Relaxed structures from a DFT study of these cases:
- Ag in place of one Nb atom 0.7 Å below the Si-terminated NbSi2(10-12) surface
- Ag in place of one Nb atom 1.2 Å below the Si-terminated NbSi2(10-12) surface
- Ag in place of one Nb atom 3.3 Å below the Si-terminated NbSi2(10-12) surface
- Ag in place of one Nb atom 4.1 Å below the Si-terminated NbSi2(10-12) surface

They can include metastable forms, forms that only their symmetry keeps from distorting, and reference structures, such as a clean host or a free molecule. Many lattices were held, and may come from another functional. Learned potentials proposed many of the starting structures, and made any amorphous part.

A slab (24 Nb and 52 Si atoms), relaxed in rev-vdW-DF2 with the first 24 atoms held:
76
Lattice="9.6135 0 0 0 10.6258 0 0 0 23.9" pbc="T T F"
Si 1.15 6.619 5.537
Si 5.957 6.619 5.537
Si 3.553 10.208 5.5
Si 8.36 10.208 5.5
Si 2.403 2.51 5.987
Si 7.21 2.51 5.987
Si 3.657 5.579 6.362
Si 8.464 5.579 6.362
Nb 1.202 9.098 6.381
Nb 6.008 9.098 6.381
Nb 0 1.47 6.812
Nb 4.807 1.47 6.812
Nb 1.202 4.468 7.243
Nb 6.008 4.468 7.243
Si 3.657 7.987 7.262
Si 8.464 7.987 7.262
Si 2.403 0.43 7.637
Si 7.21 0.43 7.637
Si 3.553 3.358 8.124
Si 8.36 3.358 8.124
Si 1.15 6.947 8.087
Si 5.957 6.947 8.087
Si 0 9.874 8.573
Si 4.807 9.874 8.573
Si 1.251 2.304 8.931
Si 6.058 2.304 8.931
Nb 3.594 5.831 8.976
Nb 8.401 5.831 8.976
Nb 2.39 8.823 9.413
Nb 7.197 8.823 9.413
Nb 3.598 1.198 9.836
Nb 8.404 1.198 9.836
Si 1.245 4.713 9.828
Si 6.052 4.713 9.828
Si 4.793 7.797 10.22
Si 9.6 7.797 10.22
Si 1.134 0.091 10.726
Si 5.941 0.091 10.726
Si 3.556 3.689 10.698
Si 8.363 3.689 10.698
Si 2.384 6.615 11.155
Si 7.191 6.615 11.155
Nb 1.204 2.58 11.551
Nb 6.01 2.58 11.551
Si 3.649 9.688 11.56
Si 8.456 9.688 11.56
Nb 0.003 5.602 11.973
Nb 4.809 5.602 11.973
Si 3.663 1.473 12.441
Si 8.47 1.473 12.441
Nb 1.175 8.566 12.411
Nb 5.982 8.566 12.411
Si 2.389 4.552 12.802
Si 7.195 4.552 12.802
Si 1.18 0.39 13.345
Si 5.987 0.39 13.345
Si 3.524 7.453 13.278
Si 8.331 7.453 13.278
Si 4.802 3.338 13.792
Si 9.609 3.337 13.792
Nb 3.574 9.921 14.136
Nb 8.381 9.921 14.136
Si 1.181 6.475 14.303
Si 5.987 6.475 14.303
Nb 2.402 2.341 14.514
Nb 7.209 2.341 14.514
Nb 3.604 5.304 14.943
Nb 8.411 5.304 14.943
Si 1.207 8.965 15.043
Si 6.014 8.965 15.043
Si 0.05 1.323 15.305
Si 4.856 1.324 15.305
Si 1.175 4.396 15.69
Si 5.981 4.395 15.69
Si 3.909 7.736 15.672
Si 8.716 7.736 15.672

A slab (1 Ag, 23 Nb and 52 Si atoms), relaxed in rev-vdW-DF2 with the first 24 atoms held:
76
Lattice="9.6135 0 0 0 10.6258 0 0 0 23.9" pbc="T T F"
Si 1.15 6.619 5.537
Si 5.957 6.619 5.537
Si 3.553 10.208 5.5
Si 8.36 10.208 5.5
Si 2.403 2.51 5.987
Si 7.21 2.51 5.987
Si 3.657 5.579 6.362
Si 8.464 5.579 6.362
Nb 1.202 9.098 6.381
Nb 6.008 9.098 6.381
Nb 0 1.47 6.812
Nb 4.807 1.47 6.812
Nb 1.202 4.468 7.243
Nb 6.008 4.468 7.243
Si 3.657 7.987 7.262
Si 8.464 7.987 7.262
Si 2.403 0.43 7.637
Si 7.21 0.43 7.637
Si 3.553 3.358 8.124
Si 8.36 3.358 8.124
Si 1.15 6.947 8.087
Si 5.957 6.947 8.087
Si 0 9.874 8.573
Si 4.807 9.874 8.573
Si 1.258 2.307 8.916
Si 6.062 2.304 8.931
Nb 3.59 5.834 8.998
Nb 8.402 5.838 8.986
Nb 2.393 8.818 9.421
Nb 7.205 8.82 9.425
Nb 3.6 1.197 9.823
Nb 8.41 1.192 9.837
Si 1.246 4.707 9.821
Si 6.042 4.72 9.827
Si 4.802 7.803 10.21
Si 0.011 7.81 10.253
Si 1.146 0.079 10.677
Si 5.952 0.101 10.721
Si 3.549 3.687 10.673
Si 8.347 3.69 10.67
Si 2.372 6.63 11.182
Si 7.194 6.617 11.157
Nb 1.186 2.57 11.528
Si 3.651 9.71 11.546
Nb 5.99 2.585 11.552
Si 8.463 9.694 11.575
Nb 0.008 5.585 11.961
Nb 4.812 5.586 11.988
Si 3.657 1.45 12.42
Si 8.412 1.477 12.44
Nb 5.997 8.574 12.399
Nb 1.21 8.572 12.526
Si 2.393 4.488 12.804
Si 7.192 4.562 12.785
Si 1.069 0.497 13.137
Si 3.643 7.575 13.12
Si 8.373 7.488 13.256
Si 5.988 0.396 13.374
Si 4.747 3.323 13.747
Si 9.568 3.366 13.683
Nb 3.604 9.968 14.135
Nb 8.36 9.934 14.183
Si 0.971 6.335 14.278
Si 6.133 6.571 14.279
Nb 7.158 2.429 14.519
Nb 2.353 2.229 14.553
Ag 3.544 5.256 14.993
Nb 8.363 5.255 14.962
Si 5.905 8.919 15.066
Si 1.175 9.895 15.19
Si 4.85 1.401 15.336
Si 2.538 7.748 15.291
Si 9.502 1.441 15.359
Si 5.924 4.466 15.688
Si 8.249 7.758 15.678
Si 0.93 4.021 15.794

A slab (1 Ag, 23 Nb and 52 Si atoms), relaxed in rev-vdW-DF2 with the first 24 atoms held:
76
Lattice="9.6135 0 0 0 10.6258 0 0 0 23.9" pbc="T T F"
Si 1.15 6.619 5.537
Si 5.957 6.619 5.537
Si 3.553 10.208 5.5
Si 8.36 10.208 5.5
Si 2.403 2.51 5.987
Si 7.21 2.51 5.987
Si 3.657 5.579 6.362
Si 8.464 5.579 6.362
Nb 1.202 9.098 6.381
Nb 6.008 9.098 6.381
Nb 0 1.47 6.812
Nb 4.807 1.47 6.812
Nb 1.202 4.468 7.243
Nb 6.008 4.468 7.243
Si 3.657 7.987 7.262
Si 8.464 7.987 7.262
Si 2.403 0.43 7.637
Si 7.21 0.43 7.637
Si 3.553 3.358 8.124
Si 8.36 3.358 8.124
Si 1.15 6.947 8.087
Si 5.957 6.947 8.087
Si 0 9.874 8.573
Si 4.807 9.874 8.573
Si 1.258 2.302 8.92
Si 6.064 2.304 8.926
Nb 3.595 5.832 8.991
Nb 8.4 5.833 8.974
Nb 2.392 8.82 9.416
Nb 7.203 8.821 9.425
Nb 3.603 1.197 9.821
Nb 8.407 1.197 9.834
Si 1.245 4.704 9.827
Si 6.047 4.714 9.83
Si 4.802 7.799 10.223
Si 9.604 7.802 10.217
Si 1.131 0.085 10.718
Si 5.952 0.098 10.725
Si 3.56 3.686 10.68
Si 8.364 3.694 10.674
Si 7.196 6.624 11.148
Si 2.384 6.607 11.179
Nb 1.189 2.564 11.524
Nb 6.013 2.581 11.546
Si 3.657 9.708 11.539
Si 8.46 9.697 11.581
Nb 0.016 5.595 11.978
Nb 4.817 5.607 11.984
Si 3.658 1.474 12.409
Si 8.448 1.473 12.436
Nb 1.19 8.561 12.419
Nb 5.981 8.582 12.428
Si 2.403 4.472 12.796
Si 7.206 4.552 12.784
Si 3.57 7.557 13.216
Si 1.157 0.408 13.315
Si 8.346 7.475 13.262
Si 5.997 0.395 13.374
Si 9.599 3.344 13.741
Si 4.786 3.353 13.737
Nb 3.564 9.96 14.112
Si 6.141 6.53 14.234
Nb 8.39 9.919 14.187
Si 1.076 6.485 14.293
Nb 2.393 2.335 14.513
Nb 7.184 2.405 14.506
Nb 8.401 5.289 14.941
Ag 3.562 5.36 15.003
Si 1.216 8.908 15.063
Si 5.911 8.923 15.093
Si 0.041 1.335 15.297
Si 4.829 1.4 15.303
Si 1.094 4.259 15.717
Si 5.985 4.433 15.684
Si 8.597 7.744 15.697
Si 3.628 7.876 15.787

A slab (1 Ag, 23 Nb and 52 Si atoms), relaxed in rev-vdW-DF2 with the first 24 atoms held:
76
Lattice="9.6135 0 0 0 10.6258 0 0 0 23.9" pbc="T T F"
Si 1.15 6.619 5.537
Si 5.957 6.619 5.537
Si 3.553 10.208 5.5
Si 8.36 10.208 5.5
Si 2.403 2.51 5.987
Si 7.21 2.51 5.987
Si 3.657 5.579 6.362
Si 8.464 5.579 6.362
Nb 1.202 9.098 6.381
Nb 6.008 9.098 6.381
Nb 0 1.47 6.812
Nb 4.807 1.47 6.812
Nb 1.202 4.468 7.243
Nb 6.008 4.468 7.243
Si 3.657 7.987 7.262
Si 8.464 7.987 7.262
Si 2.403 0.43 7.637
Si 7.21 0.43 7.637
Si 3.553 3.358 8.124
Si 8.36 3.358 8.124
Si 1.15 6.947 8.087
Si 5.957 6.947 8.087
Si 0 9.874 8.573
Si 4.807 9.874 8.573
Si 1.252 2.302 8.929
Si 6.058 2.304 8.933
Nb 3.597 5.834 8.972
Nb 8.401 5.832 8.98
Nb 2.395 8.82 9.414
Nb 7.198 8.831 9.414
Nb 3.6 1.193 9.829
Nb 8.408 1.202 9.84
Si 1.241 4.72 9.822
Si 6.052 4.723 9.823
Si 4.804 7.792 10.228
Si 9.603 7.805 10.219
Si 1.141 0.091 10.701
Si 5.934 0.094 10.71
Si 3.547 3.678 10.708
Si 8.355 3.691 10.692
Si 2.393 6.622 11.149
Si 7.182 6.63 11.15
Nb 1.186 2.582 11.519
Nb 5.97 2.591 11.562
Si 3.664 9.67 11.572
Si 8.474 9.692 11.573
Nb 0.002 5.609 11.953
Nb 4.815 5.59 11.966
Si 3.616 1.45 12.449
Si 8.458 1.495 12.432
Nb 1.184 8.565 12.409
Nb 6 8.575 12.427
Si 7.208 4.548 12.808
Si 2.39 4.622 12.766
Si 1.226 0.401 13.273
Si 5.997 0.428 13.258
Si 3.538 7.453 13.31
Si 8.332 7.465 13.278
Si 4.86 3.348 13.81
Si 0.013 3.37 13.758
Si 1.204 6.472 14.241
Nb 3.608 9.949 14.168
Nb 8.399 9.944 14.16
Si 6.015 6.453 14.274
Nb 7.243 2.343 14.523
Ag 2.471 2.354 14.696
Nb 8.464 5.296 14.941
Nb 3.624 5.303 14.95
Si 1.245 8.997 15.044
Si 6.033 9.083 15.084
Si 0.049 1.3 15.291
Si 5.174 1.014 15.445
Si 6.027 4.42 15.732
Si 4.128 7.702 15.689
Si 8.794 7.74 15.661
Si 1.23 4.587 15.809

A slab (1 Ag, 23 Nb and 52 Si atoms), relaxed in rev-vdW-DF2 with the first 24 atoms held:
76
Lattice="9.6135 0 0 0 10.6258 0 0 0 23.9" pbc="T T F"
Si 1.15 6.619 5.537
Si 5.957 6.619 5.537
Si 3.553 10.208 5.5
Si 8.36 10.208 5.5
Si 2.403 2.51 5.987
Si 7.21 2.51 5.987
Si 3.657 5.579 6.362
Si 8.464 5.579 6.362
Nb 1.202 9.098 6.381
Nb 6.008 9.098 6.381
Nb 0 1.47 6.812
Nb 4.807 1.47 6.812
Nb 1.202 4.468 7.243
Nb 6.008 4.468 7.243
Si 3.657 7.987 7.262
Si 8.464 7.987 7.262
Si 2.403 0.43 7.637
Si 7.21 0.43 7.637
Si 3.553 3.358 8.124
Si 8.36 3.358 8.124
Si 1.15 6.947 8.087
Si 5.957 6.947 8.087
Si 0 9.874 8.573
Si 4.807 9.874 8.573
Si 1.256 2.307 8.931
Si 6.064 2.308 8.933
Nb 3.588 5.83 8.974
Nb 8.39 5.815 8.964
Nb 2.384 8.836 9.408
Nb 7.205 8.817 9.433
Nb 3.611 1.208 9.833
Nb 8.412 1.199 9.847
Si 1.227 4.696 9.824
Si 6.04 4.716 9.83
Si 4.778 7.806 10.23
Si 9.603 7.764 10.155
Si 1.17 0.165 10.643
Si 5.95 0.12 10.719
Si 3.548 3.694 10.692
Si 8.351 3.702 10.696
Si 2.361 6.567 11.127
Si 7.196 6.613 11.156
Si 3.734 9.747 11.543
Nb 1.205 2.572 11.579
Nb 6.002 2.601 11.555
Si 8.362 9.738 11.567
Nb 4.773 5.625 11.974
Nb 9.608 5.585 11.993
Ag 1.167 8.593 12.305
Si 3.656 1.502 12.449
Nb 5.991 8.577 12.418
Si 8.474 1.484 12.458
Si 2.381 4.558 12.82
Si 7.176 4.554 12.818
Si 5.995 0.409 13.324
Si 8.212 7.399 13.341
Si 3.604 7.459 13.355
Si 1.148 0.432 13.458
Si 4.802 3.341 13.809
Si 9.605 3.369 13.796
Nb 3.576 9.931 14.142
Nb 8.393 9.935 14.152
Si 5.975 6.501 14.318
Si 1.156 6.405 14.411
Nb 7.205 2.339 14.529
Nb 2.4 2.375 14.537
Nb 3.591 5.314 14.947
Si 1.252 8.899 14.927
Nb 8.392 5.3 14.976
Si 6.015 9.031 15.083
Si 4.852 1.287 15.303
Si 0.019 1.448 15.371
Si 5.965 4.407 15.691
Si 8.785 7.768 15.678
Si 1.144 4.344 15.757
Si 4.047 7.752 15.752

A slab (1 Ag, 23 Nb and 52 Si atoms), relaxed in rev-vdW-DF2 with the first 24 atoms held:
76
Lattice="9.6135 0 0 0 10.6258 0 0 0 23.9" pbc="T T F"
Si 1.15 6.619 5.537
Si 5.957 6.619 5.537
Si 3.553 10.208 5.5
Si 8.36 10.208 5.5
Si 2.403 2.51 5.987
Si 7.21 2.51 5.987
Si 3.657 5.579 6.362
Si 8.464 5.579 6.362
Nb 1.202 9.098 6.381
Nb 6.008 9.098 6.381
Nb 0 1.47 6.812
Nb 4.807 1.47 6.812
Nb 1.202 4.468 7.243
Nb 6.008 4.468 7.243
Si 3.657 7.987 7.262
Si 8.464 7.987 7.262
Si 2.403 0.43 7.637
Si 7.21 0.43 7.637
Si 3.553 3.358 8.124
Si 8.36 3.358 8.124
Si 1.15 6.947 8.087
Si 5.957 6.947 8.087
Si 0 9.874 8.573
Si 4.807 9.874 8.573
Si 1.293 2.287 8.86
Si 6.061 2.3 8.933
Nb 3.591 5.827 8.983
Nb 8.388 5.844 8.975
Nb 2.395 8.82 9.407
Nb 7.198 8.825 9.421
Nb 3.6 1.206 9.838
Si 6.04 4.731 9.828
Si 1.226 4.825 9.794
Nb 8.417 1.213 9.866
Si 4.794 7.809 10.215
Si 9.609 7.801 10.215
Si 1.13 0.056 10.693
Si 5.951 0.106 10.73
Si 3.623 3.701 10.67
Si 8.264 3.748 10.662
Si 2.394 6.639 11.156
Si 7.183 6.632 11.16
Ag 1.18 2.602 11.547
Nb 5.997 2.601 11.567
Si 3.637 9.702 11.572
Si 8.457 9.685 11.56
Nb 0.014 5.623 11.97
Nb 4.791 5.602 11.99
Si 8.334 1.444 12.441
Nb 1.176 8.595 12.404
Nb 5.983 8.571 12.406
Si 3.758 1.436 12.504
Si 7.209 4.568 12.819
Si 2.381 4.635 12.855
Si 3.528 7.473 13.291
Si 8.328 7.457 13.282
Si 5.99 0.388 13.386
Si 1.237 0.288 13.529
Si 4.805 3.383 13.801
Si 0.017 3.403 13.9
Nb 8.396 9.934 14.125
Nb 3.616 9.921 14.179
Si 1.186 6.494 14.305
Si 5.992 6.497 14.313
Nb 2.395 2.367 14.501
Nb 7.227 2.389 14.506
Nb 3.61 5.328 14.986
Nb 8.414 5.343 14.969
Si 6.045 8.933 15.04
Si 1.247 8.9 15.079
Si 0.019 1.382 15.293
Si 4.845 1.4 15.33
Si 6 4.419 15.714
Si 3.904 7.754 15.69
Si 8.694 7.784 15.685
Si 1.197 4.46 15.752
